Relaxed point defects in AgCuCdSiTe4 (I-4)

Each is one defect in a periodic cell, named by the atoms that it adds and removes. Nearby atoms may have rearranged, and its site needn't be the most stable one. Unless it was free, the lattice is the bulk crystal's, which may come from another functional.

Cr in place of one Si atom (Ag6Cd6CrCu6Si5Te24, charge +1, atomic moments summing to 2.7 μB), relaxed in HSE06:
48
Lattice="3.1154 -9.3463 -6.0104 3.1154 9.3463 -6.0104 9.3463 -3.1154 6.0104" pbc="T T T"
Cd 6.21 -3.102 -9.024
Si 9.354 -0.003 -8.999
Cd 6.216 3.113 -8.992
Te 4.624 -4.883 -7.466
Te 7.884 -1.38 -7.483
Te 4.615 1.334 -7.445
Cu 6.199 -6.266 -5.972
Ag 3.111 -3.111 -6.004
Ag 9.396 -3.143 -5.982
Ag 15.557 -3.107 -6.011
Cu 6.26 -0.056 -6.024
Ag 9.342 3.085 -6.032
Te 7.632 1.522 -4.564
Te 4.821 4.709 -4.605
Te 4.865 -7.87 -4.505
Te 7.564 -4.614 -4.543
Te 13.804 -4.587 -4.517
Te 4.905 -1.64 -4.531
Te 11.157 -1.633 -4.528
Cr 6.189 3.108 -3.081
Cd 9.36 -6.239 -3.042
Si 6.242 -3.124 -2.986
Si 12.467 -3.117 -2.966
Cd 3.139 0.002 -3.005
Cd 9.375 -0.031 -3.022
Te 10.968 -10.672 -1.488
Te 7.757 -8.001 -1.48
Te 4.727 -4.454 -1.463
Te 10.95 -4.462 -1.473
Te 7.73 -1.762 -1.456
Te 1.48 -1.733 -1.5
Te 10.941 1.802 -1.49
Te 7.769 4.469 -1.501
Te 4.683 1.746 -1.444
Cu 9.357 -9.346 0.003
Cu 3.083 -3.069 -0.047
Cu 9.343 -3.11 0.008
Ag 6.2 -0.011 0.019
Ag 12.422 0.027 -0.018
Cu 9.359 3.155 0.012
Te 8.025 1.488 1.45
Te 10.687 -7.723 1.481
Te 7.997 -4.746 1.457
Te 4.437 -1.499 1.472
Te 10.694 -1.488 1.477
Si 9.34 -6.222 2.999
Cd 6.241 -3.104 3
Si 9.362 0.009 3.008

Cr in place of one Si atom (Ag6Cd6CrCu6Si5Te24, atomic moments summing to 1.9 μB), relaxed in HSE06:
48
Lattice="3.1154 -9.3463 -6.0104 3.1154 9.3463 -6.0104 9.3463 -3.1154 6.0104" pbc="T T T"
Cd 6.222 -3.104 -9.02
Si 9.351 -0.001 -9.004
Cd 6.21 3.119 -8.972
Te 4.627 -4.885 -7.47
Te 7.89 -1.382 -7.48
Te 4.604 1.332 -7.436
Cu 6.202 -6.272 -5.981
Ag 3.115 -3.109 -6.009
Ag 9.399 -3.145 -5.982
Ag 15.562 -3.108 -6.004
Cu 6.262 -0.053 -6.027
Ag 9.342 3.089 -6.032
Te 7.638 1.517 -4.57
Te 4.83 4.71 -4.603
Te 4.861 -7.863 -4.496
Te 7.559 -4.616 -4.549
Te 13.803 -4.597 -4.517
Te 4.903 -1.638 -4.529
Te 11.16 -1.635 -4.524
Cr 6.185 3.089 -3.108
Cd 9.36 -6.239 -3.041
Si 6.245 -3.122 -2.995
Si 12.474 -3.119 -2.973
Cd 3.148 0.013 -2.99
Cd 9.378 -0.028 -3.018
Cd 9.347 6.232 -2.977
Te 10.982 -10.67 -1.485
Te 7.748 -8 -1.482
Te 10.953 -4.459 -1.477
Te 4.732 -4.444 -1.46
Te 7.72 -1.755 -1.459
Te 1.476 -1.733 -1.504
Te 10.943 1.805 -1.49
Te 7.736 4.444 -1.51
Te 4.701 1.757 -1.444
Cu 9.357 -9.347 -0.007
Cu 3.081 -3.065 -0.047
Cu 9.336 -3.107 0
Ag 6.196 -0.009 0.023
Ag 12.426 0.034 -0.006
Cu 9.35 3.159 0.001
Te 8.028 1.486 1.447
Te 10.685 -7.725 1.48
Te 7.992 -4.744 1.466
Te 4.436 -1.503 1.478
Te 10.691 -1.491 1.475
Si 9.342 -6.226 2.993
Si 9.369 0.012 3.001

Cr in place of one Si atom (Ag6Cd6CrCu6Si5Te24, charge -1, atomic moments summing to 2.6 μB), relaxed in HSE06:
48
Lattice="3.1154 -9.3463 -6.0104 3.1154 9.3463 -6.0104 9.3463 -3.1154 6.0104" pbc="T T T"
Cd 6.313 -3.146 -9.065
Si 9.356 -0.007 -9.006
Cd 6.203 3.112 -8.937
Te 4.645 -4.868 -7.499
Te 7.889 -1.373 -7.482
Te 4.589 1.329 -7.414
Cu 6.195 -6.298 -6.021
Ag 9.387 -3.127 -5.967
Cu 6.256 -0.053 -6.026
Ag 9.304 3.065 -5.998
Cu 6.184 6.255 -6.016
Te 7.55 -4.633 -4.572
Te 4.887 -1.667 -4.556
Te 7.547 1.555 -4.556
Te 4.896 4.6 -4.571
Te 4.855 -7.852 -4.474
Te 13.842 -4.6 -4.484
Te 11.153 -1.625 -4.504
Cd 9.359 -6.241 -3.064
Cd 9.309 0.001 -3.072
Si 6.227 -3.144 -3.017
Si 12.485 -3.118 -2.975
Cd 3.069 -0.06 -3.023
Si 12.426 3.104 -3.009
Cr 6.307 3.151 -2.869
Te 11.013 -10.62 -1.479
Te 7.743 -7.985 -1.489
Te 10.948 -4.463 -1.492
Te 1.443 -1.774 -1.484
Te 7.708 -1.774 -1.492
Te 4.605 1.674 -1.527
Te 10.915 1.77 -1.504
Te 4.731 -4.441 -1.449
Te 7.916 4.625 -1.442
Ag 12.448 -12.44 0.004
Cu 9.34 -9.34 -0.005
Ag 12.441 -6.252 -0.017
Cu 9.317 -3.118 -0.022
Ag 6.189 0.017 -0.032
Ag 12.429 0.05 0.007
Cu 9.398 3.167 0.017
Te 10.664 -1.493 1.449
Te 8.028 1.489 1.419
Te 10.676 -7.733 1.495
Te 7.989 -4.753 1.454
Te 4.447 -1.487 1.464
Cd 6.303 -3.03 3.016
Si 9.381 0.036 2.981

Cr in place of one Si atom (Ag6Cd6CrCu6Si5Te24, charge -2, atomic moments summing to 3.3 μB), relaxed in HSE06:
48
Lattice="3.1154 -9.3463 -6.0104 3.1154 9.3463 -6.0104 9.3463 -3.1154 6.0104" pbc="T T T"
Cd 6.384 -3.223 -9.109
Si 9.359 -0.039 -9
Cd 6.195 3.118 -8.894
Te 4.655 -4.881 -7.494
Te 7.883 -1.41 -7.499
Te 4.57 1.315 -7.405
Cu 6.253 -0.082 -6.071
Cu 6.159 -6.3 -5.953
Ag 15.555 -3.104 -5.984
Ag 9.387 -3.097 -5.924
Te 7.559 1.574 -4.691
Te 4.904 4.616 -4.722
Te 7.537 -4.62 -4.561
Te 4.881 -1.634 -4.542
Te 11.159 -1.597 -4.479
Te 4.828 -7.869 -4.426
Te 13.866 -4.625 -4.444
Cd 9.366 -6.248 -3.091
Cd 9.252 0.064 -3.127
Si 6.232 -3.114 -3.017
Si 12.487 -3.122 -2.986
Cd 3.155 0.057 -2.967
Cr 6.247 3.124 -2.978
Cd 9.338 6.201 -2.896
Te 11 -10.656 -1.483
Te 7.769 -8.005 -1.515
Te 10.946 -4.466 -1.5
Te 4.739 -4.406 -1.451
Te 7.73 -1.754 -1.498
Te 1.442 -1.705 -1.548
Te 10.896 1.801 -1.544
Te 4.645 1.681 -1.357
Te 7.824 4.549 -1.34
Cu 3.052 -3.025 -0.079
Cu 9.362 -9.34 0
Ag 6.233 -6.259 -0.047
Ag 12.462 -6.244 -0.025
Cu 9.33 -3.108 -0.019
Ag 6.202 -0.042 0.042
Ag 12.392 0.065 -0.049
Cu 9.406 3.166 0.057
Te 7.979 -4.729 1.446
Te 8.05 1.467 1.432
Te 10.693 -7.722 1.499
Te 4.445 -1.546 1.509
Te 10.683 -1.484 1.454
Si 9.31 -6.215 2.982
Si 9.385 0.014 3.001

Cr in place of one Si atom (Ag6Cd6CrCu6Si5Te24, charge +2, atomic moments summing to 1.9 μB), loosely relaxed in HSE06:
48
Lattice="3.1154 -9.3463 -6.0104 3.1154 9.3463 -6.0104 9.3463 -3.1154 6.0104" pbc="T T T"
Cd 6.193 -3.086 -9.024
Si 9.34 -0.009 -9.001
Cd 6.218 3.112 -9.004
Te 4.641 -4.881 -7.462
Te 7.894 -1.402 -7.481
Te 4.618 1.345 -7.44
Cu 6.209 -6.27 -5.974
Ag 9.411 -3.153 -5.982
Ag 3.133 -3.089 -6
Ag 15.55 -3.104 -6.01
Cu 6.271 -0.058 -6.04
Ag 9.345 3.076 -6.041
Te 7.571 -4.613 -4.551
Te 4.811 4.724 -4.594
Te 4.863 -7.872 -4.512
Te 13.796 -4.583 -4.522
Te 4.929 -1.609 -4.515
Te 11.163 -1.633 -4.531
Te 7.642 1.503 -4.548
Cr 6.186 3.105 -3.101
Cd 9.36 -6.236 -3.042
Si 6.26 -3.125 -2.985
Si 12.474 -3.109 -2.964
Cd 9.39 -0.054 -3.014
Cd 3.132 0.003 -2.983
Si 12.448 3.111 -3.014
Te 10.975 -10.664 -1.488
Te 7.756 -8.018 -1.49
Te 4.731 -4.453 -1.474
Te 10.955 -4.456 -1.472
Te 1.461 -1.739 -1.504
Te 10.918 1.809 -1.492
Te 7.762 4.46 -1.516
Te 7.731 -1.756 -1.445
Te 4.682 1.747 -1.448
Cu 3.076 -3.074 -0.061
Cu 9.362 -9.342 0.006
Cu 9.346 -3.107 0.015
Ag 6.182 -0.02 0.019
Ag 12.411 0.035 -0.029
Cu 9.339 3.161 0.018
Te 8.012 1.479 1.441
Te 10.699 -7.709 1.472
Te 7.985 -4.749 1.459
Te 4.422 -1.529 1.481
Te 10.698 -1.484 1.487
Cd 6.247 -3.105 3.022
Si 9.361 0.024 3.013

Cr in place of one Si atom (Ag6Cd6CrCu6Si5Te24, charge -3, atomic moments summing to 3.8 μB), relaxed in HSE06:
48
Lattice="3.1154 -9.3463 -6.0104 3.1154 9.3463 -6.0104 9.3463 -3.1154 6.0104" pbc="T T T"
Ag 6.209 0.014 -11.98
Cd 6.387 -3.217 -9.123
Si 9.366 -0.053 -9.001
Cd 6.19 3.112 -8.873
Te 4.649 -4.874 -7.491
Te 7.892 -1.417 -7.502
Te 4.571 1.313 -7.379
Cu 6.279 -0.074 -6.064
Cu 6.148 -6.302 -5.957
Ag 9.415 -3.092 -5.929
Te 7.621 1.544 -4.694
Te 4.849 4.644 -4.728
Te 7.534 -4.613 -4.576
Te 4.891 -1.627 -4.538
Te 11.186 -1.593 -4.472
Te 4.828 -7.865 -4.408
Te 13.868 -4.622 -4.429
Cd 9.371 -6.257 -3.124
Cd 9.256 0.038 -3.15
Si 6.229 -3.122 -3.011
Si 12.5 -3.116 -2.983
Cd 3.167 0.075 -2.955
Cr 6.218 3.101 -2.999
Si 12.415 3.135 -3.023
Cd 9.301 6.163 -2.848
Te 1.435 -1.688 -1.565
Te 10.872 1.809 -1.564
Te 11.001 -10.665 -1.491
Te 7.783 -8.003 -1.532
Te 10.94 -4.465 -1.51
Te 7.731 -1.764 -1.495
Te 4.729 -4.403 -1.436
Te 4.633 1.69 -1.345
Te 7.791 4.505 -1.33
Cu 3.024 -3.018 -0.073
Ag 12.378 0.092 -0.077
Cu 9.377 -9.328 -0.005
Ag 6.245 -6.257 -0.048
Ag 12.465 -6.23 -0.021
Cu 9.336 -3.112 -0.014
Ag 6.196 -0.033 0.029
Cu 9.406 3.185 0.058
Te 10.693 -1.479 1.446
Te 8.067 1.458 1.421
Te 10.698 -7.717 1.506
Te 7.977 -4.72 1.452
Te 4.451 -1.557 1.51
Si 9.392 0.008 3.002
